Relaxed structures from a DFT study of interstitial H in amorphous In-Ga-Zn oxide (In:Ga:Zn = 3:1:1)

They can include metastable forms and reference structures, such as a clean host or a free molecule. Learned potentials proposed many of the starting structures, and made any amorphous part.

A periodic cell (Ga14HIn42O98Zn14, charge +1), relaxed in HSE06:
169
Lattice="13.0419 0 0 0 13.0419 0 0 0 13.0419" pbc="T T T"
In 4.907 0.793 0.013
O 3.038 4.286 0.088
In 7.969 12.556 0.097
O 1.525 6.852 0.32
In 6.821 9.664 0.363
O 9.962 12.217 0.42
O 9.004 9.521 0.715
O 11.399 1.465 0.782
In 5.024 4.498 0.773
O 5 6.586 0.845
O 7.561 4.454 0.892
In 3.278 8.08 0.904
O 11.354 4.649 0.979
O 6.244 11.64 0.981
O 5.685 2.521 1.11
O 1.411 2.471 1.247
In 12.732 6.33 1.199
Ga 9.454 4.898 1.306
In 1.479 11.013 1.337
In 12.503 2.984 1.698
O 3.944 0.517 1.765
O 8.14 1.021 1.752
Ga 7.499 2.817 1.917
In 6.949 6.883 1.901
Zn 2.285 4.152 1.957
O 9.152 6.595 2.038
In 9.903 10.754 2.057
O 3.324 10.288 2.152
Zn 2.169 1.124 2.432
O 9.343 3.391 2.449
O 6.633 8.871 2.378
O 1.031 12.743 2.367
In 10.142 1.183 2.504
O 0.546 4.795 2.496
In 4.814 11.735 2.455
O 4.03 4.254 2.701
O 3.157 7.434 2.842
O 0.233 10.277 2.902
O 12.282 7.178 3.09
In 4.762 2.081 3.183
O 10.875 12.329 3.189
O 8.28 11.394 3.357
O 11.67 2.334 3.546
Zn 10.051 7.46 3.486
O 10.413 9.357 3.521
Zn 7.491 0.233 3.584
O 6.674 2.746 3.594
O 6.307 5.863 3.578
O 5.607 0.142 3.802
In 12.852 12.13 3.816
In 3.522 9.172 3.904
O 2.909 1.894 4.015
Ga 0.004 5.74 4.001
In 4.226 5.958 3.975
In 12.343 9.116 4.232
In 7.141 9.811 4.18
Zn 10.324 3.731 4.297
O 5.115 10.526 4.267
O 9.091 0.829 4.582
O 11.584 5.125 4.871
In 6.715 4.29 4.969
O 1.488 5.757 5.123
In 9.793 11.866 5.098
O 2.025 9.612 5.277
Zn 12.383 1.97 5.38
O 8.72 3.998 5.351
O 9.641 7.332 5.437
O 3.806 7.534 5.37
Zn 5.013 12.148 5.43
O 0.371 0.211 5.543
O 4.74 4.566 5.52
O 11.81 11.114 5.557
O 6.776 8.412 5.673
O 12.818 7.902 5.788
In 2.372 1.284 5.925
O 8.481 10.488 5.922
O 3.153 12.418 5.888
O 0.938 2.798 6.029
In 1.843 7.663 6.136
Zn 8.716 5.775 6.16
In 11.375 6.6 6.434
In 8.991 1.815 6.485
O 10.936 2.574 6.463
Ga 1.164 4.518 6.456
Zn 5.071 8.502 6.465
Zn 8.533 8.64 6.523
Ga 2.646 10.811 6.56
O 6.309 12.79 6.632
O 4.136 2.08 6.832
Ga 12.852 11.996 6.849
O 7.029 2.467 6.973
Ga 4.221 3.932 7.136
O 7.048 5.557 7.088
O 4.243 10.181 7.212
O 9.384 12.846 7.205
Zn 7.725 11.675 7.29
Ga 5.685 1.251 7.415
O 12.78 5.173 7.482
O 10.022 5.484 7.597
O 1.116 10.903 7.564
O 2.526 4.415 7.655
In 11.16 3.753 8.177
O 1.74 7.351 8.153
O 4.683 7.704 8.278
O 12.214 12.91 8.286
In 7.375 3.955 8.448
O 8.376 8.084 8.38
O 11.413 7.772 8.528
In 6.59 6.954 8.624
O 1.909 1.172 8.678
O 9.277 2.822 8.665
O 5.229 4.149 8.653
Zn 1.848 3.079 8.909
O 6.907 10.888 8.888
In 12.998 6.505 9.075
O 5.317 0.882 9.188
In 4.963 9.904 9.164
In 10.312 12.577 9.16
O 12.785 2.699 9.312
O 9.986 10.534 9.308
In 9.697 6.599 9.371
Ga 3.1 7.594 9.384
Zn 1.279 10.299 9.428
Ga 0.212 0.658 9.664
Ga 11.144 9.207 9.729
In 3.384 0.227 9.837
O 7.853 5.653 9.843
O 11.323 5.237 9.928
O 2.982 9.387 9.947
O 8.579 0.294 10.091
In 8.159 9.594 10.077
H 12.813 3.087 10.203
O 6.301 8.43 10.238
O 1.492 12.102 10.154
Ga 8.729 2.083 10.323
In 6.572 12.484 10.295
O 7.08 2.994 10.38
O 12.783 9.552 10.405
O 4.561 11.589 10.446
In 4.835 3.361 10.521
O 2.678 3.829 10.487
O 0.981 6.957 10.704
O 11.519 0.229 10.791
O 9.81 8.267 10.786
O 3.703 6.693 10.863
O 0.863 1.162 11.435
O 3.837 1.661 11.489
O 9.526 3.118 11.611
In 7.813 4.554 11.738
In 2.103 5.554 11.721
O 7.507 10.879 11.668
In 11.219 4.371 11.838
O 5.697 4.864 11.79
In 5.509 7.184 11.837
Zn 3.544 10.411 11.858
O 6.642 0.607 12.027
O 0.261 4.162 12.009
Ga 1.246 12.468 11.951
In 0.385 8.433 12.056
In 1.91 2.704 12.214
O 9.53 5.645 12.473
O 4.75 9.073 12.719
Ga 11.474 13.027 12.657
O 2.811 12.037 12.777
O 7.359 7.561 12.875
In 9.594 7.752 12.894
O 12.903 11.828 12.939
O 11.744 7.68 13.023
O 1.888 9.483 12.957

A periodic cell (Ga14HIn42O98Zn14, charge +1), relaxed in r2SCAN:
169
Lattice="13.0419 0 0 0 13.0419 0 0 0 13.0419" pbc="T T T"
In 4.643 0.662 0.012
O 3.02 4.272 0.011
O 11.731 7.73 0.017
In 7.868 12.664 0.099
O 1.538 7.012 0.383
In 6.79 9.702 0.353
O 9.893 12.252 0.389
In 5.027 4.439 0.732
O 8.963 9.527 0.737
O 11.377 1.526 0.781
O 4.949 6.559 0.775
O 7.502 4.473 0.941
In 3.304 8.215 0.931
O 6.156 11.684 0.954
O 5.621 2.447 1.133
O 11.244 4.744 1.166
In 12.726 6.326 1.189
O 1.47 2.436 1.29
In 1.475 11.125 1.337
Ga 9.39 4.915 1.417
In 12.531 3.074 1.62
O 8.11 1.024 1.76
O 3.859 0.499 1.897
Ga 7.43 2.804 1.946
In 6.883 6.891 1.887
Zn 2.3 4.135 1.961
In 9.896 10.791 2.032
O 9.091 6.649 2.08
O 3.309 10.305 2.139
O 0.899 12.842 2.32
O 6.519 8.895 2.355
In 10.142 1.255 2.531
O 9.268 3.369 2.506
O 0.595 4.838 2.501
In 4.823 11.749 2.527
Zn 2.104 1.141 2.615
O 4.031 4.261 2.688
O 3.164 7.461 2.837
O 0.231 10.33 2.877
O 12.283 7.215 3.099
In 4.718 2.086 3.248
O 10.872 12.355 3.168
O 8.25 11.393 3.337
O 11.726 2.396 3.514
Zn 10.06 7.501 3.497
O 10.413 9.409 3.545
Zn 7.487 0.236 3.588
O 6.637 2.76 3.638
O 6.262 5.906 3.584
O 5.624 0.154 3.877
In 3.515 9.191 3.922
In 12.845 12.163 3.865
Ga 0.027 5.776 4.004
In 4.169 5.962 3.995
O 2.86 1.962 4.131
In 12.377 9.139 4.226
In 7.144 9.779 4.167
O 5.123 10.524 4.305
Zn 10.384 3.735 4.366
O 9.093 0.822 4.555
O 11.624 5.158 4.901
In 6.712 4.347 4.974
O 1.552 5.793 5.101
In 9.796 11.832 5.064
O 1.964 9.639 5.244
Zn 12.472 2.03 5.316
O 8.729 4.04 5.336
O 3.797 7.575 5.387
O 9.666 7.357 5.456
Zn 5.016 12.144 5.483
O 0.368 0.252 5.6
O 4.745 4.655 5.578
O 11.816 11.151 5.598
O 6.795 8.371 5.673
O 12.826 7.934 5.806
O 3.129 12.388 5.767
O 8.47 10.462 5.911
In 2.415 1.284 6.088
O 0.945 2.843 6.147
Zn 8.753 5.794 6.157
In 1.839 7.704 6.158
O 10.947 2.63 6.315
In 9.045 1.807 6.447
Ga 1.248 4.581 6.461
In 11.398 6.625 6.477
Zn 5.096 8.506 6.455
Zn 8.54 8.629 6.549
Ga 2.614 10.83 6.532
O 4.307 2.127 6.689
O 6.252 12.74 6.763
Ga 12.844 12.058 6.918
O 7.129 2.454 6.996
O 7.083 5.537 7.09
Ga 4.285 3.936 7.188
O 4.212 10.173 7.186
O 9.362 12.816 7.162
Zn 7.712 11.628 7.272
Ga 5.753 1.295 7.43
O 12.837 5.224 7.481
O 10.038 5.448 7.63
O 1.102 10.915 7.568
O 2.584 4.404 7.702
In 11.255 3.73 8.115
O 1.744 7.354 8.18
O 4.703 7.682 8.248
O 2.167 1.156 8.311
In 7.521 3.95 8.441
O 8.4 8.057 8.394
O 12.159 12.862 8.422
O 11.441 7.761 8.546
In 6.606 6.918 8.63
O 9.425 2.74 8.664
Zn 1.629 2.948 8.665
O 5.312 4.057 8.718
O 6.924 10.858 8.885
In 13.038 6.485 9.135
In 4.97 9.894 9.133
In 10.192 12.511 9.112
O 5.35 1.021 9.249
O 12.735 2.694 9.162
O 9.961 10.485 9.286
In 9.74 6.577 9.417
Ga 3.142 7.567 9.358
Zn 1.308 10.272 9.408
In 3.347 0.22 9.717
Ga 11.158 9.196 9.734
Ga 12.718 0.986 9.81
O 7.886 5.632 9.866
O 3.015 9.346 9.944
O 11.388 5.264 10.013
O 8.533 0.266 10.116
In 8.155 9.561 10.104
O 6.299 8.409 10.234
O 1.707 11.995 10.169
Ga 8.954 2.029 10.346
In 6.559 12.469 10.302
O 7.308 2.938 10.352
O 1.73 4.019 10.422
O 12.78 9.624 10.407
O 4.575 11.608 10.391
In 5.223 2.947 10.497
H 0.756 3.996 10.475
O 11.219 0.445 10.842
O 3.74 6.606 10.803
O 0.954 7.013 10.796
O 9.826 8.27 10.818
O 0.806 1.174 11.307
O 3.687 1.766 11.408
O 9.58 3.087 11.701
O 7.486 10.912 11.674
In 7.843 4.529 11.771
O 5.716 4.678 11.754
In 2.145 5.703 11.85
In 5.504 7.172 11.821
Zn 3.516 10.473 11.782
Ga 1.256 12.489 11.85
In 11.207 4.386 11.921
O 6.429 0.655 12.013
In 0.357 8.541 12.102
In 1.809 2.709 12.254
O 9.507 5.648 12.512
O 0.143 4.193 12.563
Ga 11.408 0.043 12.702
O 4.732 9.114 12.662
O 12.882 11.911 12.844
O 2.867 12.218 12.757
O 7.337 7.571 12.866
In 9.578 7.75 12.937
O 1.897 9.659 12.892

A periodic cell (Ga14HIn42O98Zn14, charge +1), relaxed in HSE06:
169
Lattice="13.0419 0 0 0 13.0419 0 0 0 13.0419" pbc="T T T"
In 7.849 12.647 0.133
O 1.636 7.001 0.298
In 6.859 9.675 0.385
O 9.863 12.228 0.417
In 5.019 4.426 0.713
O 9.04 9.496 0.728
O 4.992 6.531 0.753
O 11.341 1.484 0.852
O 7.55 4.407 0.916
In 3.289 8.245 0.923
In 12.855 6.139 1.033
O 6.246 11.603 1.043
O 5.604 2.448 1.139
O 11.257 4.626 1.118
O 1.407 2.382 1.214
In 1.441 11.143 1.345
Ga 9.414 4.864 1.419
In 12.494 2.977 1.723
O 8.106 1.013 1.782
O 3.864 0.498 1.879
Zn 2.318 4.035 1.948
In 6.878 6.864 1.857
Ga 7.433 2.787 1.95
O 9.059 6.579 2.094
O 3.278 10.328 2.148
In 9.875 10.779 2.068
O 6.643 8.857 2.381
O 0.897 12.796 2.439
O 0.6 4.669 2.494
In 4.81 11.747 2.497
Zn 2.098 1.117 2.577
In 10.114 1.224 2.599
O 9.27 3.35 2.553
O 4.035 4.271 2.675
O 3.254 7.491 2.813
O 12.69 7.143 2.88
O 0.192 10.336 2.855
In 4.719 2.073 3.237
O 10.849 12.32 3.206
O 8.267 11.371 3.388
O 10.429 9.285 3.461
Zn 7.479 0.207 3.599
O 11.692 2.353 3.582
O 6.621 2.756 3.627
O 6.27 5.902 3.569
Zn 9.698 7.529 3.584
O 5.609 0.144 3.849
Ga 0.081 5.713 3.935
In 12.4 8.903 3.934
In 3.508 9.206 3.92
In 12.81 12.091 3.948
In 4.189 5.97 3.981
O 2.856 1.968 4.089
In 7.111 9.799 4.196
O 5.11 10.529 4.273
Zn 10.364 3.757 4.392
O 9.068 0.823 4.601
O 11.573 5.265 4.771
In 6.708 4.346 4.936
O 1.55 5.769 5.088
In 9.779 11.872 5.136
O 1.984 9.65 5.25
Zn 12.466 2.013 5.379
O 8.694 4.07 5.361
O 3.768 7.567 5.366
O 9.585 7.372 5.51
Zn 4.997 12.154 5.463
O 0.389 0.267 5.631
O 4.773 4.676 5.578
O 12.798 7.931 5.682
O 6.762 8.415 5.698
O 11.746 11.287 5.692
O 3.118 12.392 5.753
O 8.451 10.495 5.941
In 2.428 1.289 6.056
In 1.8 7.711 6.103
O 0.958 2.851 6.167
Zn 8.706 5.797 6.23
O 10.93 2.688 6.326
In 11.39 6.645 6.409
In 9.047 1.827 6.488
Ga 1.258 4.594 6.471
Zn 5.045 8.488 6.47
Ga 2.601 10.846 6.539
Zn 8.49 8.675 6.6
O 4.322 2.133 6.654
O 6.221 12.751 6.753
O 7.14 2.444 7.041
Ga 12.835 12.118 6.973
Ga 4.291 3.934 7.174
O 7.053 5.558 7.167
O 4.195 10.188 7.2
O 9.33 12.856 7.218
Zn 7.677 11.66 7.297
Ga 5.744 1.302 7.439
O 12.83 5.26 7.445
O 10.072 5.498 7.615
O 1.096 10.957 7.583
O 2.594 4.396 7.696
In 11.249 3.78 8.126
O 1.751 7.371 8.115
O 2.225 1.142 8.279
O 4.709 7.714 8.279
O 8.383 8.075 8.432
In 7.49 3.953 8.467
O 11.441 7.805 8.527
O 12.135 12.902 8.484
Zn 1.626 2.908 8.625
O 9.429 2.783 8.67
O 5.299 4.009 8.719
In 6.598 6.939 8.683
O 6.918 10.87 8.916
In 13.034 6.546 9.091
In 4.958 9.902 9.135
In 10.168 12.516 9.145
O 12.72 2.728 9.162
O 5.356 1.012 9.26
O 9.961 10.504 9.338
In 9.741 6.608 9.397
Ga 3.104 7.582 9.361
Zn 1.302 10.304 9.421
In 3.357 0.215 9.709
Ga 11.16 9.208 9.75
Ga 12.64 1.046 9.861
O 7.905 5.641 9.882
O 3.01 9.357 9.949
O 11.401 5.321 9.989
O 8.521 0.292 10.137
In 8.153 9.575 10.132
O 1.729 12.012 10.201
Ga 8.971 2.051 10.344
O 6.302 8.437 10.254
In 6.557 12.464 10.332
O 7.318 2.937 10.369
H 0.797 4.028 10.407
O 1.766 3.979 10.395
O 12.787 9.602 10.421
O 4.575 11.61 10.392
In 5.231 2.935 10.498
O 1.089 7.046 10.681
O 3.801 6.607 10.769
O 9.831 8.273 10.817
O 11.171 0.472 10.892
O 0.772 1.206 11.313
O 3.674 1.773 11.392
O 9.627 3.135 11.659
O 7.497 10.907 11.699
In 7.855 4.532 11.771
O 5.728 4.617 11.761
In 2.209 5.69 11.782
In 5.501 7.235 11.839
Zn 3.502 10.493 11.793
In 11.219 4.462 11.899
Ga 1.246 12.527 11.859
O 6.394 0.602 12.059
In 0.409 8.484 12.072
In 1.783 2.745 12.22
O 0.205 4.458 12.48
O 9.513 5.657 12.534
Ga 11.372 0.03 12.743
O 4.731 9.128 12.697
O 2.847 12.244 12.772
O 7.353 7.587 12.861
In 9.643 7.735 12.926
O 1.866 9.674 12.909
O 12.883 11.958 12.867
In 4.594 0.724 13.04
O 3.021 4.246 13.035
O 11.8 7.582 12.964

A periodic cell (Ga14HIn42O98Zn14, charge +1), relaxed in r2SCAN:
169
Lattice="13.0419 0 0 0 13.0419 0 0 0 13.0419" pbc="T T T"
In 4.858 0.686 0.042
O 3.034 4.294 0.087
O 11.717 7.716 0.058
In 7.961 12.585 0.09
O 1.5 6.846 0.239
In 6.791 9.672 0.346
O 9.979 12.265 0.398
O 11.391 1.581 0.651
O 8.983 9.511 0.719
In 5.034 4.459 0.764
O 4.954 6.576 0.834
In 3.249 8.079 0.87
O 6.178 11.682 0.929
O 7.449 4.487 0.963
O 5.657 2.458 1.133
O 11.282 4.641 1.152
In 12.704 6.26 1.172
O 1.535 2.388 1.318
In 1.459 11.022 1.275
Ga 9.395 4.896 1.38
In 12.616 2.991 1.648
O 3.905 0.479 1.839
O 8.124 1.007 1.75
Ga 7.44 2.797 1.949
Zn 2.327 4.124 1.948
In 6.902 6.876 1.902
In 9.945 10.754 2.019
O 9.116 6.621 2.07
O 3.323 10.272 2.09
O 0.933 12.776 2.264
In 10.156 1.217 2.434
O 6.532 8.886 2.36
O 9.275 3.357 2.469
O 0.611 4.797 2.486
In 4.823 11.725 2.487
Zn 2.154 1.055 2.603
O 4.052 4.209 2.719
O 3.078 7.402 2.818
O 0.196 10.276 2.84
O 12.281 7.158 3.115
O 10.885 12.35 3.145
In 4.73 2.064 3.245
O 8.288 11.395 3.314
O 11.71 2.329 3.49
Zn 10.064 7.467 3.492
O 10.405 9.367 3.546
Zn 7.505 0.24 3.578
O 6.652 2.738 3.647
O 6.287 5.877 3.6
O 5.637 0.131 3.844
In 3.586 9.155 3.831
In 12.863 12.133 3.805
Ga 0.042 5.711 3.986
In 4.194 5.932 3.964
O 2.899 1.832 4.153
In 12.363 9.115 4.237
In 7.177 9.806 4.152
Zn 10.371 3.686 4.31
O 5.135 10.533 4.294
O 9.102 0.836 4.55
O 11.662 5.06 4.908
In 6.711 4.311 5.01
O 1.536 5.772 5.111
In 9.809 11.869 5.059
O 2.048 9.666 5.167
Zn 12.419 1.982 5.328
O 8.751 3.99 5.331
O 3.874 7.57 5.319
O 0.388 0.223 5.549
O 9.683 7.304 5.455
O 11.832 11.109 5.537
Zn 5.02 12.172 5.457
O 4.724 4.617 5.563
O 6.851 8.376 5.632
O 12.846 7.947 5.865
O 8.5 10.487 5.919
O 0.906 2.873 6.048
In 1.896 7.709 5.995
O 3.183 12.448 5.985
In 2.337 1.313 6.135
Zn 8.792 5.732 6.178
In 8.996 1.834 6.445
O 10.941 2.587 6.379
In 11.407 6.55 6.433
Zn 5.155 8.516 6.411
Ga 1.164 4.582 6.503
Zn 8.581 8.634 6.524
Ga 2.665 10.8 6.519
O 6.275 12.782 6.727
Ga 12.872 11.993 6.848
O 4.162 2.151 6.854
O 7.039 2.489 6.957
O 7.113 5.536 7.073
Ga 4.206 3.996 7.189
O 4.255 10.13 7.181
O 9.391 12.85 7.166
Zn 7.746 11.685 7.273
Ga 5.684 1.297 7.432
O 1.114 10.833 7.508
O 12.857 5.356 7.572
O 2.517 4.491 7.72
O 10.081 5.405 7.671
O 1.96 7.602 8.068
In 11.252 3.674 8.174
O 4.796 7.637 8.171
O 12.224 12.878 8.297
O 8.429 8.091 8.39
O 1.896 1.228 8.547
In 7.414 3.945 8.463
O 11.333 7.791 8.475
In 6.665 6.926 8.624
O 9.318 2.787 8.697
O 5.254 4.229 8.685
In 0.183 7.044 8.842
O 6.959 10.897 8.881
Zn 1.645 3.176 8.951
In 5.027 9.975 9.127
In 10.295 12.605 9.115
O 5.29 1.02 9.23
O 12.764 2.749 9.227
Ga 3.336 7.624 9.302
In 9.73 6.573 9.413
Zn 1.403 10.279 9.36
O 10.017 10.559 9.372
Ga 0.048 0.932 9.604
Ga 11.143 9.206 9.726
In 3.332 0.269 9.775
O 7.892 5.636 9.873
O 3.092 9.377 9.941
O 8.538 0.256 10.052
In 8.173 9.589 10.107
O 1.63 12.016 10.104
O 11.219 5.125 10.209
O 6.291 8.415 10.226
O 12.922 9.266 10.185
Ga 8.71 2.036 10.33
In 6.549 12.525 10.289
O 7.082 2.981 10.374
H 12.076 5.565 10.437
O 4.582 11.636 10.413
In 4.838 3.264 10.487
O 2.623 3.784 10.51
O 11.426 0.393 10.745
O 0.475 6.54 10.762
O 3.604 6.71 10.846
O 9.851 8.252 10.815
O 0.889 1.138 11.329
O 3.809 1.623 11.517
O 9.404 2.969 11.744
In 2.057 5.497 11.679
O 7.494 10.882 11.674
In 7.782 4.53 11.78
O 5.666 4.856 11.759
In 5.484 7.153 11.827
Zn 3.543 10.422 11.813
Ga 1.255 12.439 11.842
O 6.622 0.646 12.025
In 0.365 8.315 12.033
In 11.18 3.975 12.05
In 1.921 2.637 12.261
O 0.188 4.04 12.47
Ga 11.469 0.038 12.593
O 9.505 5.549 12.55
O 4.734 9.069 12.677
O 12.87 11.835 12.808
O 2.806 12.043 12.764
O 7.345 7.544 12.866
In 9.574 7.694 12.937
O 1.85 9.481 12.87

A periodic cell (Ga14HIn42O98Zn14, charge +1), relaxed in HSE06:
169
Lattice="13.0419 0 0 0 13.0419 0 0 0 13.0419" pbc="T T T"
In 4.872 0.818 0.013
O 11.724 7.688 0.044
O 3.038 4.284 0.066
In 7.959 12.568 0.106
O 1.503 6.839 0.25
In 6.829 9.657 0.356
O 9.962 12.249 0.412
O 11.378 1.549 0.687
O 9.017 9.499 0.717
In 5.024 4.494 0.776
O 4.966 6.589 0.831
O 7.465 4.475 0.947
In 3.247 8.096 0.877
O 6.268 11.617 0.986
O 5.657 2.507 1.129
O 11.271 4.641 1.137
In 12.706 6.248 1.165
O 1.501 2.392 1.284
In 1.453 11.023 1.28
Ga 9.388 4.899 1.379
In 12.586 2.986 1.64
O 3.939 0.494 1.777
O 8.13 1.018 1.756
Zn 2.311 4.114 1.927
In 6.909 6.885 1.9
Ga 7.456 2.807 1.954
In 9.929 10.748 2.038
O 9.1 6.608 2.082
O 3.32 10.29 2.1
O 0.961 12.743 2.316
O 6.593 8.876 2.369
In 4.825 11.729 2.434
Zn 2.173 1.053 2.525
In 10.155 1.202 2.453
O 9.275 3.368 2.478
O 0.592 4.781 2.476
O 4.031 4.232 2.713
O 3.118 7.43 2.814
O 0.219 10.267 2.866
O 12.299 7.141 3.095
In 4.739 2.067 3.224
O 10.884 12.338 3.155
O 8.304 11.379 3.344
O 11.696 2.328 3.486
Zn 10.025 7.46 3.511
O 10.419 9.345 3.529
Zn 7.51 0.214 3.57
O 6.637 2.758 3.633
O 6.279 5.877 3.581
O 5.629 0.133 3.787
In 3.573 9.177 3.839
In 12.855 12.112 3.821
Ga 0.035 5.698 3.976
In 4.202 5.944 3.96
O 2.917 1.809 4.101
In 12.361 9.075 4.195
In 7.161 9.815 4.16
Zn 10.354 3.685 4.315
O 5.131 10.54 4.258
O 9.097 0.818 4.569
O 11.652 5.067 4.9
In 6.715 4.33 4.981
O 1.52 5.773 5.105
In 9.812 11.867 5.079
O 2.069 9.655 5.199
Zn 12.41 1.978 5.327
O 8.725 3.993 5.337
O 3.857 7.564 5.312
Zn 5.009 12.186 5.407
O 9.681 7.285 5.475
O 11.822 11.131 5.55
O 0.386 0.219 5.551
O 4.745 4.62 5.557
O 6.841 8.403 5.639
O 12.845 7.937 5.833
O 8.511 10.488 5.924
O 0.924 2.861 6.004
In 1.89 7.703 6
O 3.185 12.444 5.985
In 2.348 1.305 6.07
Zn 8.8 5.707 6.225
O 10.918 2.581 6.374
In 11.419 6.55 6.424
Zn 5.136 8.498 6.42
In 8.983 1.811 6.457
Ga 1.168 4.565 6.478
Zn 8.578 8.636 6.521
Ga 2.672 10.803 6.54
O 6.3 12.786 6.644
O 4.165 2.12 6.827
Ga 12.87 12 6.857
O 7.048 2.46 6.995
O 7.115 5.532 7.111
Ga 4.208 3.961 7.162
O 4.251 10.121 7.208
O 9.39 12.854 7.195
Zn 7.736 11.685 7.27
Ga 5.686 1.259 7.416
O 12.865 5.337 7.547
O 1.119 10.85 7.518
O 2.52 4.453 7.686
O 10.12 5.415 7.685
O 1.954 7.562 8.067
In 11.233 3.656 8.158
O 4.812 7.617 8.18
O 12.219 12.873 8.313
O 8.439 8.09 8.396
In 7.382 3.932 8.476
O 11.371 7.786 8.496
O 1.891 1.227 8.584
In 6.684 6.939 8.638
O 9.304 2.81 8.704
O 5.229 4.181 8.676
In 0.19 6.974 8.839
Zn 1.641 3.17 8.939
O 6.954 10.897 8.888
In 5.024 9.984 9.145
In 10.293 12.597 9.141
O 5.297 0.909 9.187
O 12.745 2.75 9.201
Ga 3.342 7.626 9.291
In 9.735 6.583 9.412
Zn 1.391 10.282 9.375
O 10.023 10.554 9.385
Ga 0.054 0.94 9.594
Ga 11.153 9.203 9.739
In 3.343 0.266 9.777
O 7.901 5.638 9.873
O 3.095 9.367 9.929
O 8.535 0.272 10.062
In 8.178 9.597 10.104
O 1.663 12.011 10.122
O 11.237 5.191 10.239
O 6.295 8.424 10.225
O 12.908 9.31 10.24
Ga 8.695 2.052 10.329
In 6.555 12.508 10.301
O 7.059 2.992 10.392
O 4.588 11.622 10.441
In 4.786 3.367 10.514
O 2.587 3.828 10.509
H 12.076 5.639 10.495
O 11.424 0.376 10.76
O 0.506 6.571 10.767
O 3.625 6.711 10.837
O 9.846 8.252 10.81
O 0.887 1.14 11.322
O 3.813 1.677 11.478
O 9.409 3.001 11.722
In 2.078 5.532 11.69
O 7.51 10.871 11.673
In 7.78 4.541 11.777
O 5.667 4.885 11.771
In 5.483 7.188 11.836
Zn 3.548 10.441 11.831
Ga 1.236 12.442 11.841
O 6.619 0.61 12.045
In 11.16 4.024 12.041
In 0.362 8.323 12.043
In 1.87 2.669 12.233
O 0.157 4.044 12.462
Ga 11.45 0.025 12.606
O 9.492 5.566 12.554
O 4.732 9.073 12.697
O 12.864 11.847 12.825
O 2.761 12.03 12.779
O 7.346 7.555 12.869
In 9.585 7.697 12.925
O 1.837 9.463 12.903
